Relaxed surfaces of MoRu6In5 (Cmmm)

Miller indices refer to the conventional cell with roughly a = 4.5 Å, b = 13.6 Å, c = 6.4 Å. A slab's termination, or an adsorbate's site, needn't be the most stable one. Unless it was free, the lattice is the bulk crystal's, which may come from another functional.

A (010) slab (10 In, 2 Mo and 12 Ru atoms), relaxed in RPBE:
24
Lattice="4.5534 0 0 0 6.4986 0 0 0 25.9992" pbc="T T F"
In 0 0 7.019
In 0 3.249 7.197
Ru 2.277 1.53 7.534
Ru 2.277 4.968 7.534
Mo 2.277 0 9.52
Ru 0 1.512 9.559
In 2.277 3.249 9.639
Ru 0 4.987 9.559
Ru 2.277 1.576 11.806
Ru 2.277 4.923 11.806
In 0 0 11.854
In 0 3.249 11.855
In 2.277 0 14.146
In 2.277 3.249 14.144
Ru 0 1.576 14.193
Ru 0 4.923 14.193
Ru 2.277 1.512 16.44
In 0 3.249 16.36
Ru 2.277 4.987 16.44
Mo 0 0 16.479
Ru 0 1.53 18.465
Ru 0 4.968 18.465
In 2.277 3.249 18.802
In 2.277 0 18.98

A (010) slab with H added as an adsorbate (1 H, 20 In, 4 Mo and 24 Ru atoms), relaxed in RPBE with the first 32 atoms held:
49
Lattice="4.5534 6.4986 0 -4.5534 6.4986 0 0 0 25.9992" pbc="T T F"
In 0 0 5.769
In 0 6.499 5.769
In 0 3.249 5.947
In 0 9.748 5.947
Ru -2.277 4.968 6.284
Ru 2.277 4.968 6.284
Ru -2.277 8.029 6.284
Ru 2.277 8.029 6.284
Ru 0 1.512 8.309
Ru 0 4.987 8.309
Mo -2.277 6.499 8.27
Mo 2.277 6.499 8.27
Ru 0 8.01 8.309
Ru 0 11.486 8.309
In -2.277 3.249 8.389
In 2.277 3.249 8.389
In 0 0 10.604
In 0 3.249 10.605
Ru -2.277 4.923 10.556
Ru 2.277 4.923 10.556
In 0 6.499 10.604
Ru -2.277 8.074 10.556
Ru 2.277 8.074 10.556
In 0 9.748 10.605
Ru 0 1.576 12.943
In -2.277 3.249 12.894
In 2.277 3.249 12.894
Ru 0 4.923 12.943
In -2.277 6.499 12.896
In 2.277 6.499 12.896
Ru 0 8.074 12.943
Ru 0 11.422 12.943
In -0.002 3.228 15.119
In 0.005 9.759 15.115
Ru -2.203 4.978 15.201
Ru 2.247 4.962 15.188
Mo 4.42 6.477 15.2
Mo -0.122 6.578 15.211
Ru -2.285 8.01 15.206
Ru 2.293 8.006 15.204
Ru 0.079 1.404 17.194
Ru 0.062 8 17.2
Ru 0.063 11.462 17.209
Ru 0.049 4.822 17.311
In -2.199 3.198 17.601
In -2.239 9.709 17.596
In 2.28 6.421 17.73
In -2.168 6.42 17.764
H 0.179 4.865 18.941

A (010) slab with H added as an adsorbate (1 H, 20 In, 4 Mo and 24 Ru atoms), relaxed in RPBE with the first 32 atoms held:
49
Lattice="4.5534 6.4986 0 -4.5534 6.4986 0 0 0 25.9992" pbc="T T F"
In 0 0 5.769
In 0 6.499 5.769
In 0 3.249 5.947
In 0 9.748 5.947
Ru -2.277 4.968 6.284
Ru 2.277 4.968 6.284
Ru -2.277 8.029 6.284
Ru 2.277 8.029 6.284
Ru 0 1.512 8.309
Ru 0 4.987 8.309
Mo -2.277 6.499 8.27
Mo 2.277 6.499 8.27
Ru 0 8.01 8.309
Ru 0 11.486 8.309
In -2.277 3.249 8.389
In 2.277 3.249 8.389
In 0 0 10.604
In 0 3.249 10.605
Ru -2.277 4.923 10.556
Ru 2.277 4.923 10.556
In 0 6.499 10.604
Ru -2.277 8.074 10.556
Ru 2.277 8.074 10.556
In 0 9.748 10.605
Ru 0 1.576 12.943
In -2.277 3.249 12.894
In 2.277 3.249 12.894
Ru 0 4.923 12.943
In -2.277 6.499 12.896
In 2.277 6.499 12.896
Ru 0 8.074 12.943
Ru 0 11.422 12.943
In -0.008 3.249 15.122
In -0.002 9.748 15.12
Ru -2.271 4.986 15.198
Ru 2.242 4.978 15.205
Mo -4.437 6.489 15.165
Mo 0.116 6.508 15.165
Ru -2.311 8.019 15.205
Ru 2.283 8.012 15.198
Ru -0.062 7.937 17.193
Ru -0.062 11.559 17.193
Ru -0.072 1.587 17.284
Ru -0.072 4.912 17.284
In -2.229 9.748 17.55
In 2.131 9.748 17.553
In -2.338 6.504 17.765
In 2.215 6.494 17.765
H 0.023 3.249 18.073

A (010) slab with S added as an adsorbate (20 In, 4 Mo, 24 Ru and 1 S atoms), relaxed in RPBE with the first 32 atoms held:
49
Lattice="4.5534 6.4986 0 -4.5534 6.4986 0 0 0 25.9992" pbc="T T F"
In 0 0 5.769
In 0 6.499 5.769
In 0 3.249 5.947
In 0 9.748 5.947
Ru -2.277 4.968 6.284
Ru 2.277 4.968 6.284
Ru -2.277 8.029 6.284
Ru 2.277 8.029 6.284
Ru 0 1.512 8.309
Ru 0 4.987 8.309
Mo -2.277 6.499 8.27
Mo 2.277 6.499 8.27
Ru 0 8.01 8.309
Ru 0 11.486 8.309
In -2.277 3.249 8.389
In 2.277 3.249 8.389
In 0 0 10.604
In 0 3.249 10.605
Ru -2.277 4.923 10.556
Ru 2.277 4.923 10.556
In 0 6.499 10.604
Ru -2.277 8.074 10.556
Ru 2.277 8.074 10.556
In 0 9.748 10.605
Ru 0 1.576 12.943
In -2.277 3.249 12.894
In 2.277 3.249 12.894
Ru 0 4.923 12.943
In -2.277 6.499 12.896
In 2.277 6.499 12.896
Ru 0 8.074 12.943
Ru 0 11.422 12.943
Mo 0 6.584 15.054
In 0.002 9.748 15.119
Mo 0 12.912 15.054
In -0.001 3.249 15.168
Ru -2.195 4.992 15.221
Ru 2.195 4.986 15.227
Ru -2.358 8.011 15.227
Ru 2.358 8.005 15.221
Ru 0.002 7.844 17.159
Ru 0.002 11.652 17.159
Ru -0.011 1.6 17.383
Ru -0.011 4.899 17.383
In -2.035 9.748 17.535
In 2.05 9.748 17.524
In -2.278 6.501 17.805
In 2.275 6.496 17.805
S 0.059 3.249 18.936

A (010) slab with S added as an adsorbate (20 In, 4 Mo, 24 Ru and 1 S atoms), relaxed in RPBE with the first 32 atoms held:
49
Lattice="4.5534 6.4986 0 -4.5534 6.4986 0 0 0 25.9992" pbc="T T F"
In 0 0 5.769
In 0 6.499 5.769
In 0 3.249 5.947
In 0 9.748 5.947
Ru -2.277 4.968 6.284
Ru 2.277 4.968 6.284
Ru -2.277 8.029 6.284
Ru 2.277 8.029 6.284
Ru 0 1.512 8.309
Ru 0 4.987 8.309
Mo -2.277 6.499 8.27
Mo 2.277 6.499 8.27
Ru 0 8.01 8.309
Ru 0 11.486 8.309
In -2.277 3.249 8.389
In 2.277 3.249 8.389
In 0 0 10.604
In 0 3.249 10.605
Ru -2.277 4.923 10.556
Ru 2.277 4.923 10.556
In 0 6.499 10.604
Ru -2.277 8.074 10.556
Ru 2.277 8.074 10.556
In 0 9.748 10.605
Ru 0 1.576 12.943
In -2.277 3.249 12.894
In 2.277 3.249 12.894
Ru 0 4.923 12.943
In -2.277 6.499 12.896
In 2.277 6.499 12.896
Ru 0 8.074 12.943
Ru 0 11.422 12.943
In 0.017 3.242 15.119
Mo 4.461 6.499 15.104
In 0.017 9.755 15.119
Ru -2.287 4.968 15.18
Ru 2.345 4.974 15.224
Mo -0.105 6.499 15.176
Ru -2.287 8.029 15.18
Ru 2.345 8.023 15.224
Ru 0.024 4.934 17.201
Ru 0.024 8.063 17.201
Ru 0.066 1.498 17.336
Ru 0.066 11.499 17.336
In -2.244 3.257 17.601
In -2.151 6.499 17.628
In -2.244 9.74 17.601
In 2.168 6.499 17.67
S 4.38 6.499 19.094
